Relaxed surfaces of LuMg2S3 (P-3m1)

Miller indices refer to the conventional cell with roughly a = 3.7 Å, c = 9.2 Å. A slab's termination, or an adsorbate's site, needn't be the most stable one. Unless it was free, the lattice is the bulk crystal's, which may come from another functional.

A (10-12) slab (5 Lu, 10 Mg and 15 S atoms), relaxed in r2SCAN+rVV10:
30
Lattice="3.6685 0 0 0 11.2547 0 0 0 25.8553" pbc="T T F"
S 1.834 5.712 7.469
S 1.834 2.049 7.612
S 1.834 9.639 7.63
Mg 0 0.23 7.816
Mg 0 3.92 7.774
Lu 0 7.625 7.863
Mg 1.834 2.089 10.217
Lu 1.834 5.907 10.224
S 0 0.251 10.322
S 0 3.914 10.268
Mg 1.834 9.657 10.272
S 0 7.854 10.417
Mg 0 0.276 12.89
S 1.834 2.117 12.877
Lu 0 4.08 12.928
S 1.834 9.708 12.928
S 1.834 6.044 12.978
Mg 0 7.885 12.966
S 0 0.307 15.438
S 0 7.91 15.533
Lu 1.834 2.254 15.632
S 0 4.247 15.587
Mg 1.834 6.072 15.638
Mg 1.834 9.758 15.583
Lu 0 0.535 17.992
Mg 0 7.93 18.039
Mg 0 4.241 18.082
S 1.834 6.112 18.243
S 1.834 9.777 18.226
S 1.834 2.449 18.386

A (10-13) slab (10 Lu, 20 Mg and 30 S atoms), relaxed in r2SCAN+rVV10:
60
Lattice="7.3369 0 0 1.8342 13.3092 0 0 0 26.3273" pbc="T T F"
S 7.338 3.592 7.386
Mg 2.103 4.697 7.896
Mg 5.237 4.698 7.896
S 3.67 7.042 8.276
S 7.339 7.112 8.299
Lu 1.84 8.797 8.891
Lu 5.499 8.796 8.891
S 3.669 10.765 9.075
S 7.338 10.759 9.091
Mg 1.833 12.526 9.618
Mg 5.504 12.523 9.623
Mg 3.668 2.78 9.747
Mg 7.337 2.772 9.651
S 1.836 0.948 9.77
S 5.5 0.948 9.769
S 1.841 4.579 10.524
S 5.495 4.579 10.524
Lu 7.337 6.447 10.911
Lu 3.669 6.475 10.944
S 1.83 8.41 11.432
S 5.507 8.411 11.432
Mg 3.668 10.253 11.689
Mg 7.338 10.257 11.693
S 1.836 12.014 12.094
S 5.501 12.013 12.094
Mg 1.833 0.584 12.277
Mg 5.503 0.583 12.276
S 3.668 2.306 12.732
S 7.337 2.311 12.73
Lu 1.834 4.209 13.164
Lu 5.503 4.209 13.164
S 3.669 6.106 13.597
S 7.337 6.111 13.595
Mg 1.835 7.834 14.051
Mg 5.502 7.834 14.051
S 3.667 9.713 14.233
S 7.338 9.714 14.233
Mg 1.835 11.474 14.639
Mg 5.502 11.469 14.634
S 1.838 0.007 14.896
S 5.498 0.007 14.895
Lu 7.337 1.943 15.384
Lu 3.669 1.971 15.416
S 1.827 3.838 15.803
S 5.511 3.839 15.803
Mg 7.338 5.637 16.58
S 1.832 7.47 16.557
S 5.506 7.47 16.558
Mg 3.669 5.645 16.676
Mg 3.669 9.201 16.71
Mg 7.336 9.204 16.704
S 5.502 10.967 17.237
S 1.833 10.962 17.252
Lu 3.662 12.93 17.436
Lu 7.34 12.93 17.436
S 3.667 1.305 18.028
S 7.336 1.375 18.051
Mg 1.566 3.72 18.431
Mg 5.769 3.72 18.431
S 3.667 4.826 18.941

A (10-11) slab (5 Lu, 10 Mg and 15 S atoms), relaxed in r2SCAN+rVV10 with the first 12 atoms held:
30
Lattice="3.6685 0 0 1.8342 9.8177 0 0 0 29.7496" pbc="T T F"
Mg 1.834 4.098 12.076
S 3.668 2.339 12.594
Mg 1.834 0.579 13.111
S 1.834 8.647 13.632
Lu 3.668 6.734 14.097
S 1.834 4.82 14.562
Mg 3.668 3.07 15.082
S 1.834 1.311 15.6
Mg 1.834 9.369 16.118
S 3.668 7.619 16.638
Lu 1.834 5.705 17.103
S 3.668 3.792 17.568
S 3.668 0.676 7.507
Lu 3.668 8.88 8.18
S 1.834 6.89 8.507
Mg 3.668 5.185 9.182
S 1.834 3.473 9.579
Mg 3.668 1.717 9.77
S 3.668 9.666 10.64
Lu 1.834 7.747 11.145
S 3.668 5.879 11.598
Mg 1.834 2.02 18.162
S 3.668 0.236 18.575
Mg 3.668 8.318 19.229
S 1.834 6.496 19.542
Lu 3.668 4.633 20.366
S 1.834 2.676 20.665
Mg 3.668 0.789 21.048
S 3.668 8.983 21.662
Mg 1.834 6.939 22.12

A (0001) slab (6 Lu, 12 Mg and 18 S atoms), relaxed in r2SCAN+rVV10 with the first 18 atoms held:
36
Lattice="3.6685 0 0 1.8342 9.531 0 0 0 32.3314" pbc="T T F"
S 3.668 2.118 12.102
S 1.834 5.295 12.102
S 3.668 8.472 12.102
Lu 0 0 13.762
Lu 1.834 3.177 13.762
Lu 3.668 6.354 13.762
S 1.834 1.059 15.422
S 3.668 4.236 15.422
S 1.834 7.413 15.422
Mg 3.668 2.118 16.909
Mg 1.834 5.295 16.909
Mg 3.668 8.472 16.909
S 0 0 18.407
S 1.834 3.177 18.407
S 3.668 6.354 18.407
Mg 1.834 1.059 19.904
Mg 3.668 4.236 19.904
Mg 1.834 7.413 19.904
Mg 3.67 9.529 6.038
Mg 1.836 7.484 7.598
Mg 3.67 1.997 7.677
S 1.836 3.133 9.045
S 3.67 6.413 9.082
S 1.836 9.508 9.179
Mg 3.67 4.277 10.321
Mg 1.836 1.042 10.45
Mg 1.835 7.408 10.567
S 3.668 2.118 21.382
S 1.834 5.295 21.382
S 3.668 8.472 21.382
Lu 0 -0.001 23.206
Lu 1.834 3.177 23.206
Lu 3.668 6.354 23.206
S 1.834 1.059 24.558
S 3.668 4.236 24.559
S 1.834 7.413 24.559
